Relaxed structures from a DFT study of these cases:
- a Si dangling bond (backed by three C) with B in place of the Si near the interface of SiO2 on the polar faces of 4H-SiC
- a Si dangling bond (backed by three C) near the interface of SiO2 on the polar faces of 4H-SiC

They can include metastable forms and reference structures, such as a clean host or a free molecule. Learned potentials proposed many of the starting structures, and made any amorphous part.

A periodic cell (BC91H7O63Si119, charge +2), relaxed in r2SCAN:
281
Lattice="11.0972 0 0 -0.4268 11.089 0 -0.8096 0.6209 25.9901" pbc="T T T"
C 4.059 4.63 0.493
C 4.932 1.63 0.64
C 3.173 7.622 0.613
C 7.966 1.037 0.718
C 1.887 2.379 0.75
C 0.968 5.29 0.704
C 6.163 6.857 0.688
C 8.28 9.024 0.688
C 2.32 10.558 0.747
C 10.854 0.107 0.75
C 10.013 3.043 0.772
C 7.032 3.882 0.766
C 9.192 6.055 0.79
C 0.189 8.286 0.79
C 5.306 9.812 0.772
Si 3.626 2.898 1.224
Si 2.758 5.857 1.158
Si 6.589 2.171 1.338
Si 5.735 5.128 1.281
Si 7.851 7.328 1.342
Si 4.878 8.084 1.32
Si 1.902 8.82 1.331
Si 7.032 10.319 1.258
Si 1.46 0.658 1.368
Si 0.6 3.571 1.375
Si 8.736 4.308 1.379
Si -0.222 6.594 1.43
Si 9.982 9.5 1.365
Si 4.033 11.041 1.351
Si 9.635 1.36 1.486
C 2.755 5.838 3.117
C 6.601 2.144 3.227
C 3.625 2.893 3.157
C 5.734 5.105 3.186
C 7.884 7.312 3.224
C 4.885 8.066 3.208
C 1.912 8.801 3.223
C 10.007 9.516 3.25
C 7.041 10.307 3.183
C 4.041 11.03 3.234
C 1.474 0.664 3.252
C 9.608 1.383 3.324
C 0.623 3.604 3.255
C 8.741 4.351 3.253
C -0.215 6.566 3.278
Si 5.312 3.384 3.837
Si 2.345 4.122 3.815
Si 7.441 5.59 3.85
Si 4.453 6.338 3.817
Si 1.505 7.072 3.846
Si 6.595 8.569 3.831
Si 6.174 0.425 3.858
Si 3.189 1.175 3.852
Si 0.215 1.891 3.916
Si 8.302 2.629 3.886
Si 10.448 4.839 3.886
Si 9.586 7.805 3.885
Si 3.612 9.305 3.86
Si 0.625 10.025 3.874
Si 8.73 10.748 3.893
C 5.322 3.375 5.74
C 2.352 4.119 5.73
C 7.451 5.591 5.744
C 4.463 6.338 5.723
C 1.503 7.068 5.742
C 6.602 8.56 5.732
C 6.179 0.412 5.753
C 3.193 1.167 5.757
C 0.21 1.891 5.792
C 8.306 2.628 5.769
C 10.452 4.844 5.766
C 9.595 7.802 5.766
C 3.618 9.298 5.756
C 0.632 10.024 5.77
C 8.734 10.75 5.776
Si 1.494 0.661 6.406
Si 9.59 1.39 6.389
Si 6.597 2.132 6.382
Si 3.623 2.886 6.389
Si 0.65 3.621 6.382
Si 8.738 4.357 6.377
Si 5.741 5.104 6.364
Si 2.774 5.836 6.381
Si -0.204 6.572 6.371
Si 7.878 7.32 6.367
Si 4.897 8.06 6.371
Si 1.919 8.792 6.388
Si 10.023 9.526 6.4
Si 7.028 10.272 6.398
Si 4.047 11.02 6.394
C -0.198 6.58 8.247
C 7.878 7.329 8.245
C 1.491 0.665 8.297
C 9.587 1.389 8.263
C 6.591 2.127 8.267
C 3.624 2.885 8.29
C 0.655 3.624 8.262
C 8.743 4.359 8.257
C 5.738 5.111 8.25
C 2.771 5.839 8.278
C 4.902 8.062 8.266
C 1.919 8.793 8.278
C 10.023 9.534 8.284
C 7.026 10.278 8.289
C 4.044 11.019 8.293
Si 9.185 6.114 8.845
Si 7.886 0.914 8.929
Si 1.924 2.393 8.936
Si 10.05 3.103 8.863
Si 7.007 3.856 8.854
Si 4.046 4.607 8.93
Si 1.067 5.341 8.916
Si 6.182 6.828 8.902
Si 3.205 7.562 8.919
Si 0.213 8.296 8.908
Si 8.312 9.043 8.916
Si 5.323 9.781 8.93
Si 2.344 10.511 8.929
Si -0.65 11.261 8.92
Si 4.895 1.649 8.953
C 10.061 3.091 10.724
C 6.999 3.854 10.706
C 9.193 6.125 10.701
C 7.887 0.925 10.837
C 1.919 2.402 10.838
C 4.048 4.614 10.841
C 1.065 5.337 10.819
C 6.188 6.832 10.798
C 3.21 7.566 10.817
C 0.207 8.295 10.795
C 8.31 9.046 10.808
C 5.322 9.786 10.83
C 2.336 10.509 10.823
C -0.658 11.273 10.809
C 4.889 1.653 10.879
Si 8.743 4.365 11.131
Si 1.481 0.669 11.433
Si 5.78 5.102 11.419
Si -0.22 6.569 11.434
Si 7.904 7.304 11.419
Si 1.905 8.779 11.443
Si 10.024 9.544 11.421
Si 9.593 1.426 11.479
Si 6.613 2.172 11.481
Si 3.607 2.907 11.526
Si 0.612 3.618 11.473
Si 2.765 5.853 11.465
Si 4.916 8.065 11.478
Si 7.029 10.283 11.462
Si 4.029 11 11.498
C 8.784 4.354 12.855
C 1.496 0.641 13.281
C 5.819 5.093 13.292
C 7.964 7.264 13.31
C 1.861 8.636 13.345
C 10.034 9.555 13.284
C 7.035 10.277 13.344
C 9.596 1.447 13.444
C 6.629 2.188 13.412
C 0.577 3.605 13.405
C 2.697 5.949 13.383
C -0.098 6.579 13.386
C 4.946 8.06 13.406
C 4.013 10.968 13.404
C 3.582 2.942 13.474
B 1.481 7.057 13.533
Si 7.657 5.449 13.84
Si 8.379 2.893 13.92
Si 10.253 4.812 13.889
Si 4.527 6.328 13.936
Si 9.676 7.816 13.9
Si 0.638 9.991 13.917
Si 6.168 0.425 13.987
Si 3.167 1.154 13.988
Si 0.239 1.854 14.015
Si 5.342 3.431 14.003
Si 6.692 8.523 13.989
Si 3.552 9.186 14.046
Si 8.74 10.775 13.963
Si 2.219 4.237 14.05
C 8.75 4.424 15.181
O 9.571 7.957 15.523
O 6.035 0.432 15.589
O 2.957 1.033 15.612
O 5.469 3.663 15.63
O 4.789 6.207 15.552
O 7.008 8.552 15.613
O 0.694 10.195 15.553
O 8.745 10.516 15.587
O 0.43 1.642 15.665
O 1.942 4.458 15.658
O 3.343 9.011 15.664
Si 1.536 0.537 16.247
Si 8.498 9.006 16.171
H 8.727 4.464 16.268
Si 5.149 4.968 16.549
O 2.291 6.811 16.855
H 10.388 1.767 17.132
Si 2.321 5.198 17.06
Si 3.014 8.257 17.083
Si 6.184 0.724 17.163
O 7.417 1.754 17.325
O 3.815 4.697 17.413
O 4.846 1.437 17.745
O 6.241 5.31 17.677
O 8.725 8.963 17.739
O 4.455 8.115 17.8
O 6.01 10.358 17.841
O 1.206 11.5 17.844
O 9.982 1.519 17.972
O 2.038 9.093 18.064
O 1.452 4.673 18.32
Si 8.569 2.147 18.393
O 8.685 3.771 18.515
Si 5.504 9.027 18.628
O 8.901 6.48 18.707
O 6.72 8.046 19.041
Si 8.335 7.98 18.963
Si 1.43 10.308 18.953
Si 4.501 2.219 19.129
O 2.943 2.642 19.205
Si 5.846 5.041 19.273
O 5.445 3.482 19.382
Si 8.662 5.072 19.489
Si 1.849 3.747 19.615
O 0.003 9.996 19.63
O 8.117 1.451 19.784
H 4.798 5.928 19.763
O 4.786 9.55 19.963
O 0.499 3.033 20.16
O 7.193 5.212 20.154
O 2.443 10.646 20.192
O 4.88 1.173 20.295
O 8.982 8.582 20.305
O 9.764 4.877 20.648
Si 4.004 10.761 20.667
Si 10.045 9.687 20.814
O 2.422 4.663 20.857
Si 8.648 1.172 21.277
Si -0.536 3.612 21.276
O 9.225 10.988 21.317
O 9.514 2.476 21.722
O 1.052 6.711 21.743
O -0.252 9.035 22.068
O 7.335 0.94 22.221
Si 1.641 5.253 22.154
O 4.501 10.663 22.212
O 0.395 4.229 22.481
Si 0.191 7.65 22.737
Si 5.607 11.51 23.052
O 9.965 6.801 23.191
O 2.522 5.506 23.497
O 5.215 1.546 23.848
O 1.137 7.928 24.037
O 8.826 4.461 24.097
O 4.118 3.697 24.22
O 9.767 2.028 24.31
O 5.083 5.982 24.306
O 3.942 8.18 24.26
O 6.697 8.224 24.28
O 2.404 10.122 24.331
O 8.709 10.369 24.326
O 6.148 10.628 24.29
O 0.001 11.223 24.326
O 2.607 1.595 24.367
Si 9.592 5.874 24.443
Si 3.676 5.173 24.581
Si 4.069 2.201 24.738
Si 2.444 8.562 24.741
Si 5.325 7.506 24.801
Si 7.315 9.664 24.814
Si 1.501 11.318 24.887
Si 9.635 11.618 24.867
Si 8.798 3.116 25.028
O 7.446 2.13 25.322
O -0.097 5.682 25.283
O 8.568 6.766 25.355
H 0.996 3.013 25.644
H 6.254 4.488 25.661
H -0.638 8.857 25.685
H 4.466 10.445 25.669

A periodic cell (BC91H7O63Si119, charge -2), relaxed in r2SCAN:
281
Lattice="11.0972 0 0 -0.4268 11.089 0 -0.8096 0.6209 25.9901" pbc="T T T"
C 4.064 4.631 0.5
C 4.937 1.631 0.644
C 3.173 7.622 0.621
C 7.965 1.038 0.731
C 0.976 5.297 0.724
C 6.16 6.859 0.694
C 8.277 9.025 0.692
C 10.854 0.109 0.756
C 1.89 2.379 0.754
C 10.018 3.049 0.777
C 7.037 3.886 0.772
C 9.187 6.064 0.809
C 0.186 8.286 0.795
C 5.308 9.813 0.775
C 2.322 10.557 0.753
Si 3.63 2.894 1.238
Si 2.758 5.85 1.175
Si 5.742 5.126 1.296
Si 4.881 8.082 1.333
Si 1.899 8.815 1.344
Si 7.036 10.318 1.274
Si 1.463 0.659 1.38
Si 6.601 2.172 1.351
Si 0.61 3.575 1.385
Si 8.742 4.315 1.391
Si -0.221 6.582 1.434
Si 7.857 7.319 1.351
Si 9.986 9.496 1.375
Si 4.039 11.039 1.364
Si 9.637 1.363 1.494
C 2.758 5.839 3.12
C 6.601 2.148 3.232
C 3.627 2.895 3.158
C 5.735 5.108 3.19
C 7.882 7.316 3.227
C 4.885 8.069 3.211
C 1.912 8.802 3.225
C 7.04 10.309 3.186
C 4.041 11.033 3.236
C 1.475 0.665 3.253
C 9.607 1.386 3.323
C 0.625 3.605 3.256
C 8.742 4.353 3.257
C -0.215 6.569 3.281
C 10.005 9.518 3.251
Si 2.347 4.122 3.827
Si 4.456 6.338 3.829
Si 6.6 8.568 3.841
Si 6.178 0.426 3.867
Si 3.191 1.174 3.863
Si 0.216 1.891 3.923
Si 8.305 2.63 3.897
Si 5.316 3.384 3.85
Si 10.452 4.841 3.897
Si 7.446 5.591 3.861
Si 1.503 7.068 3.856
Si 9.588 7.801 3.892
Si 3.613 9.303 3.871
Si 0.626 10.023 3.884
Si 8.732 10.749 3.901
C 5.321 3.379 5.743
C 2.351 4.121 5.728
C 7.451 5.594 5.745
C 4.464 6.34 5.724
C 1.503 7.069 5.74
C 6.603 8.563 5.732
C 6.178 0.415 5.753
C 3.192 1.17 5.758
C 0.209 1.891 5.788
C 8.306 2.631 5.77
C 10.452 4.846 5.766
C 9.594 7.804 5.765
C 3.618 9.3 5.755
C 0.63 10.025 5.768
C 8.732 10.754 5.773
Si 1.49 0.663 6.416
Si 9.588 1.393 6.398
Si 6.595 2.137 6.393
Si 3.62 2.891 6.401
Si 0.648 3.622 6.389
Si 8.738 4.362 6.39
Si 5.739 5.11 6.378
Si 2.772 5.841 6.395
Si -0.206 6.576 6.386
Si 7.877 7.324 6.379
Si 4.897 8.064 6.38
Si 1.917 8.794 6.402
Si 10.018 9.53 6.407
Si 7.025 10.275 6.407
Si 4.044 11.022 6.405
C 5.738 5.113 8.25
C -0.198 6.582 8.245
C 7.879 7.332 8.245
C 1.489 0.665 8.293
C 9.587 1.391 8.262
C 6.591 2.131 8.266
C 3.622 2.887 8.287
C 0.653 3.621 8.251
C 8.744 4.362 8.255
C 2.77 5.84 8.274
C 4.904 8.063 8.26
C 1.919 8.794 8.275
C 10.02 9.536 8.276
C 7.027 10.28 8.289
C 4.044 11.02 8.289
Si 7.883 0.919 8.931
Si 1.919 2.397 8.941
Si 10.049 3.109 8.867
Si 7.006 3.865 8.862
Si 1.063 5.34 8.926
Si 9.188 6.12 8.871
Si 6.182 6.832 8.911
Si 3.204 7.565 8.931
Si 0.209 8.302 8.92
Si 8.312 9.045 8.922
Si 5.318 9.782 8.934
Si 2.34 10.513 8.947
Si -0.653 11.262 8.925
Si 4.889 1.654 8.957
Si 4.041 4.613 8.952
C 10.056 3.096 10.72
C 7.005 3.859 10.707
C 9.218 6.134 10.705
C 7.886 0.926 10.835
C 1.917 2.397 10.837
C 4.035 4.629 10.834
C 1.062 5.301 10.792
C 6.195 6.834 10.802
C 3.237 7.579 10.798
C 0.192 8.32 10.777
C 8.31 9.048 10.811
C 5.323 9.789 10.829
C 2.333 10.499 10.815
C -0.659 11.275 10.81
C 4.889 1.655 10.874
Si 8.761 4.385 11.129
Si 1.495 0.652 11.423
Si 5.763 5.099 11.406
Si 7.929 7.287 11.414
Si 10.033 9.538 11.416
Si 9.598 1.429 11.464
Si 6.612 2.175 11.464
Si 3.607 2.926 11.505
Si 0.615 3.619 11.459
Si 2.682 5.932 11.527
Si -0.084 6.601 11.511
Si 4.915 8.06 11.468
Si 1.886 8.688 11.496
Si 7.031 10.278 11.452
Si 4.014 10.992 11.481
C 8.768 4.358 12.855
C 1.488 0.649 13.284
C 5.814 5.093 13.29
B 1.486 7.05 13.252
C 7.95 7.27 13.319
C 10.034 9.551 13.289
C 7.034 10.28 13.34
C 9.593 1.451 13.437
C 6.623 2.188 13.399
C 0.574 3.616 13.407
C 2.746 5.915 13.399
C -0.148 6.553 13.403
C 4.935 8.062 13.408
C 1.875 8.701 13.355
C 4.018 10.977 13.398
C 3.58 2.936 13.465
Si 7.651 5.445 13.822
Si 8.374 2.89 13.898
Si 10.243 4.832 13.876
Si 4.513 6.313 13.92
Si 9.681 7.79 13.893
Si 0.657 9.983 13.905
Si 8.748 10.774 13.937
Si 6.166 0.426 13.952
Si 3.167 1.153 13.959
Si 0.239 1.867 13.99
Si 5.336 3.43 13.972
Si 2.237 4.251 14.03
Si 6.681 8.518 13.969
Si 3.532 9.194 14.023
C 8.73 4.388 15.176
O 9.563 7.971 15.531
O 6.047 0.44 15.576
O 2.957 1.035 15.602
O 5.457 3.651 15.622
O 4.824 6.231 15.562
O 6.993 8.573 15.615
O 0.672 10.198 15.565
O 8.733 10.54 15.582
O 0.416 1.649 15.666
O 1.95 4.43 15.67
O 3.378 9.023 15.677
Si 8.49 9.024 16.136
Si 1.53 0.542 16.212
H 8.695 4.419 16.262
Si 5.159 4.97 16.514
O 2.303 6.808 16.887
Si 2.341 5.193 17.034
Si 6.173 0.735 17.132
H 10.367 1.72 17.057
Si 3.024 8.258 17.057
O 7.398 1.767 17.345
O 3.838 4.706 17.422
O 4.839 1.453 17.735
O 6.255 5.29 17.668
O 8.712 8.987 17.723
O 4.449 8.116 17.828
O 1.214 11.51 17.829
O 9.988 1.547 17.934
O 5.988 10.383 17.854
O 2.05 9.088 18.068
O 1.477 4.684 18.323
Si 8.576 2.151 18.374
O 8.687 3.771 18.543
Si 5.502 9.037 18.621
O 8.9 6.493 18.714
Si 8.338 8.002 18.935
Si 1.446 10.319 18.921
O 6.724 8.063 19.044
Si 4.506 2.226 19.117
O 2.947 2.641 19.23
Si 5.84 5.045 19.247
O 5.442 3.488 19.405
Si 8.652 5.085 19.489
Si 1.858 3.762 19.608
O 0.026 10.012 19.636
H 4.798 5.937 19.744
O 8.153 1.443 19.775
O 4.807 9.55 19.981
O 7.18 5.226 20.149
O 0.499 3.057 20.155
O 2.458 10.658 20.174
O 4.899 1.177 20.281
O 8.993 8.598 20.283
O 9.751 4.892 20.659
Si 4.016 10.769 20.657
Si 10.06 9.69 20.804
O 2.427 4.665 20.867
Si 8.662 1.173 21.273
Si -0.538 3.628 21.273
O 9.242 10.989 21.323
O 9.524 2.481 21.716
O 1.052 6.708 21.749
O -0.251 9.023 22.061
O 7.34 0.948 22.206
Si 1.648 5.253 22.164
O 4.502 10.685 22.209
O 0.399 4.231 22.478
Si 0.19 7.644 22.75
Si 5.612 11.526 23.055
O 9.967 6.796 23.201
O 2.528 5.507 23.503
O 5.219 1.569 23.837
O 1.142 7.928 24.036
O 8.842 4.457 24.093
O 4.105 3.699 24.218
O 9.772 2.031 24.311
O 5.076 5.989 24.302
O 3.936 8.18 24.262
O 6.677 8.243 24.275
O 2.391 10.117 24.331
O 8.706 10.379 24.326
O 6.157 10.643 24.281
O 0.002 11.233 24.329
O 2.622 1.582 24.364
Si 9.596 5.875 24.471
Si 3.675 5.175 24.607
Si 4.075 2.205 24.756
Si 5.321 7.51 24.821
Si 2.442 8.562 24.766
Si 7.313 9.671 24.832
Si 1.501 11.318 24.906
Si 9.636 11.624 24.887
Si 8.805 3.12 25.045
O 7.452 2.139 25.319
O -0.086 5.668 25.279
O 8.549 6.758 25.347
H 1 3.012 25.649
H 6.26 4.493 25.668
H -0.642 8.86 25.69
H 4.466 10.447 25.673

A periodic cell (BC91H7O63Si119), relaxed in HSE06:
281
Lattice="11.0972 0 0 -0.4268 11.089 0 -0.8096 0.6209 25.9901" pbc="T T T"
C 4.061 4.633 0.512
C 3.17 7.624 0.637
C 7.968 1.046 0.747
C 4.939 1.632 0.662
C 0.973 5.299 0.736
C 6.157 6.861 0.714
C 8.274 9.032 0.712
C 10.854 0.113 0.782
C 1.891 2.38 0.776
C 10.018 3.051 0.806
C 7.036 3.889 0.792
C 9.188 6.067 0.818
C 0.186 8.289 0.818
C 5.309 9.817 0.794
C 2.322 10.56 0.775
Si 3.632 2.897 1.246
Si 2.755 5.85 1.182
Si 5.739 5.128 1.303
Si 4.879 8.085 1.343
Si 7.038 10.326 1.286
Si 1.463 0.661 1.396
Si 6.601 2.175 1.365
Si 0.611 3.578 1.401
Si 8.741 4.319 1.404
Si -0.222 6.584 1.449
Si 7.856 7.321 1.358
Si 1.899 8.818 1.357
Si 9.984 9.499 1.388
Si 4.039 11.043 1.375
Si 9.637 1.365 1.514
C 2.757 5.842 3.133
C 6.6 2.151 3.25
C 3.627 2.897 3.172
C 5.733 5.11 3.204
C 7.881 7.318 3.241
C 4.883 8.072 3.226
C 1.912 8.804 3.242
C 7.04 10.312 3.203
C 1.475 0.667 3.273
C 9.608 1.388 3.346
C 0.625 3.608 3.276
C 8.741 4.356 3.275
C -0.215 6.57 3.3
C 10.005 9.52 3.269
C 4.041 11.036 3.253
Si 2.349 4.125 3.83
Si 4.455 6.34 3.83
Si 6.599 8.571 3.843
Si 6.177 0.429 3.872
Si 3.192 1.178 3.866
Si 0.218 1.894 3.932
Si 8.305 2.633 3.901
Si 5.316 3.387 3.852
Si 10.451 4.843 3.901
Si 7.443 5.594 3.862
Si 1.504 7.071 3.858
Si 9.587 7.803 3.895
Si 3.614 9.306 3.873
Si 0.625 10.025 3.888
Si 8.732 10.749 3.908
C 2.353 4.124 5.739
C 4.463 6.343 5.733
C 6.6 8.565 5.741
C 6.178 0.417 5.763
C 3.193 1.173 5.767
C 0.21 1.895 5.803
C 8.305 2.632 5.78
C 5.321 3.381 5.751
C 10.451 4.848 5.777
C 7.45 5.596 5.753
C 1.504 7.072 5.751
C 9.593 7.806 5.775
C 3.617 9.304 5.766
C 0.63 10.028 5.78
C 8.732 10.754 5.786
Si 1.492 0.666 6.41
Si 9.587 1.394 6.392
Si 6.594 2.138 6.386
Si 3.622 2.893 6.394
Si 0.65 3.627 6.385
Si 8.736 4.363 6.381
Si 5.738 5.111 6.368
Si 2.772 5.843 6.385
Si -0.206 6.578 6.373
Si 7.875 7.327 6.369
Si 4.896 8.066 6.375
Si 1.917 8.797 6.392
Si 10.019 9.531 6.403
Si 7.024 10.277 6.402
Si 4.045 11.026 6.398
C -0.198 6.583 8.246
C 7.877 7.333 8.245
C 1.491 0.667 8.299
C 9.587 1.391 8.262
C 6.591 2.13 8.267
C 3.624 2.888 8.292
C 0.656 3.626 8.26
C 8.743 4.362 8.259
C 5.737 5.114 8.251
C 2.771 5.842 8.28
C 4.901 8.065 8.267
C 1.919 8.796 8.279
C 10.023 9.536 8.285
C 7.026 10.282 8.291
C 4.044 11.022 8.294
Si 7.004 3.861 8.845
Si 9.183 6.119 8.836
Si 7.884 0.921 8.922
Si 4.893 1.655 8.947
Si 1.921 2.399 8.929
Si 10.05 3.106 8.852
Si 4.044 4.612 8.924
Si 1.064 5.345 8.908
Si 6.18 6.834 8.895
Si 3.203 7.567 8.912
Si 0.21 8.302 8.9
Si 8.309 9.048 8.908
Si 5.321 9.786 8.925
Si 2.342 10.517 8.923
Si -0.654 11.267 8.912
C 10.061 3.093 10.709
C 6.998 3.855 10.696
C 9.194 6.128 10.69
C 7.887 0.927 10.829
C 1.92 2.404 10.831
C 4.049 4.615 10.834
C 1.065 5.338 10.81
C 6.188 6.835 10.791
C 3.211 7.567 10.81
C 0.209 8.296 10.786
C 8.31 9.049 10.8
C 5.322 9.789 10.824
C 2.337 10.51 10.817
C -0.658 11.274 10.8
C 4.889 1.655 10.873
Si 8.751 4.36 11.102
Si 1.483 0.667 11.412
Si 5.785 5.1 11.398
Si 2.767 5.852 11.443
Si -0.216 6.568 11.412
Si 7.909 7.303 11.398
Si 1.909 8.777 11.424
Si 10.027 9.543 11.398
Si 7.032 10.283 11.441
Si 9.596 1.426 11.456
Si 6.616 2.172 11.46
Si 3.609 2.905 11.507
Si 0.613 3.615 11.451
Si 4.919 8.065 11.459
Si 4.032 10.999 11.482
C 8.775 4.364 12.825
C 1.492 0.642 13.265
C 5.816 5.1 13.275
C 7.963 7.269 13.29
C 1.86 8.637 13.328
C 10.032 9.558 13.264
C 7.033 10.282 13.328
C 9.592 1.452 13.426
C 6.629 2.193 13.393
C 0.571 3.606 13.391
C 2.693 5.953 13.365
C -0.097 6.58 13.363
C 4.945 8.064 13.392
C 4.013 10.972 13.395
C 3.578 2.947 13.459
B 1.483 7.053 13.504
Si 10.252 4.814 13.849
Si 7.66 5.45 13.801
Si 8.383 2.896 13.878
Si 4.526 6.328 13.904
Si 9.681 7.814 13.862
Si 0.639 9.987 13.884
Si 8.742 10.774 13.929
Si 6.171 0.428 13.96
Si 3.164 1.154 13.961
Si 0.237 1.851 13.984
Si 5.345 3.433 13.968
Si 2.218 4.238 14.018
Si 6.697 8.522 13.955
Si 3.551 9.183 14.018
C 8.756 4.422 15.138
O 4.778 6.204 15.528
O 9.578 7.95 15.491
O 0.696 10.189 15.524
O 6.051 0.449 15.571
O 2.948 1.035 15.589
O 0.419 1.632 15.643
O 5.471 3.664 15.601
O 1.949 4.466 15.635
O 7.014 8.549 15.584
O 3.342 9.004 15.645
O 8.749 10.508 15.559
Si 8.504 8.997 16.125
Si 1.529 0.53 16.208
H 8.737 4.46 16.223
Si 5.147 4.965 16.51
O 2.3 6.81 16.854
Si 2.332 5.198 17.031
Si 6.18 0.737 17.138
H 10.366 1.75 17.072
Si 3.015 8.26 17.059
O 7.416 1.751 17.338
O 3.822 4.693 17.39
O 4.847 1.459 17.723
O 6.233 5.303 17.65
O 8.727 8.943 17.697
O 4.447 8.138 17.799
O 5.988 10.376 17.832
O 1.203 11.482 17.811
O 9.99 1.555 17.939
O 2.031 9.081 18.049
O 1.469 4.684 18.303
Si 8.578 2.153 18.383
O 8.673 3.776 18.512
Si 5.504 9.043 18.617
O 8.897 6.479 18.714
Si 8.338 7.986 18.933
Si 1.437 10.305 18.927
O 6.724 8.065 19.018
Si 4.496 2.228 19.107
O 2.941 2.65 19.199
Si 5.831 5.045 19.239
O 5.431 3.491 19.375
Si 8.647 5.07 19.488
Si 1.854 3.766 19.601
O 0.025 10.002 19.64
H 4.787 5.939 19.727
O 8.159 1.456 19.782
O 4.809 9.557 19.968
O 0.499 3.06 20.137
O 7.171 5.219 20.132
O 2.463 10.643 20.156
O 4.88 1.178 20.264
O 8.99 8.595 20.266
O 9.736 4.858 20.654
Si 4.016 10.77 20.653
O 2.426 4.674 20.845
Si 10.056 9.676 20.809
Si 8.667 1.165 21.279
Si -0.53 3.612 21.271
O 9.23 10.97 21.315
O 9.552 2.454 21.723
O 1.057 6.701 21.761
O -0.261 9 22.058
O 7.34 0.949 22.204
Si 1.656 5.246 22.159
O 4.51 10.694 22.197
O 0.412 4.219 22.462
Si 0.195 7.633 22.761
Si 5.616 11.527 23.055
O 9.98 6.784 23.226
O 2.539 5.482 23.497
O 5.22 1.56 23.847
O 1.15 7.928 24.041
O 8.838 4.46 24.132
O 4.128 3.698 24.245
O 9.761 2.032 24.34
O 5.073 5.996 24.324
O 3.936 8.187 24.287
O 6.679 8.243 24.308
O 6.162 10.641 24.279
O 2.626 1.587 24.39
O 2.385 10.121 24.355
O 8.71 10.382 24.361
O 0.001 11.247 24.358
Si 9.598 5.874 24.496
Si 3.679 5.172 24.611
Si 4.083 2.202 24.767
Si 5.317 7.515 24.838
Si 2.441 8.566 24.778
Si 7.312 9.677 24.846
Si 1.501 11.325 24.925
Si 9.634 11.63 24.91
Si 8.801 3.12 25.073
O -0.09 5.667 25.315
O 7.451 2.141 25.361
O 8.562 6.761 25.377
H 0.999 3.009 25.672
H 6.257 4.496 25.688
H -0.642 8.864 25.714
H 4.471 10.451 25.692
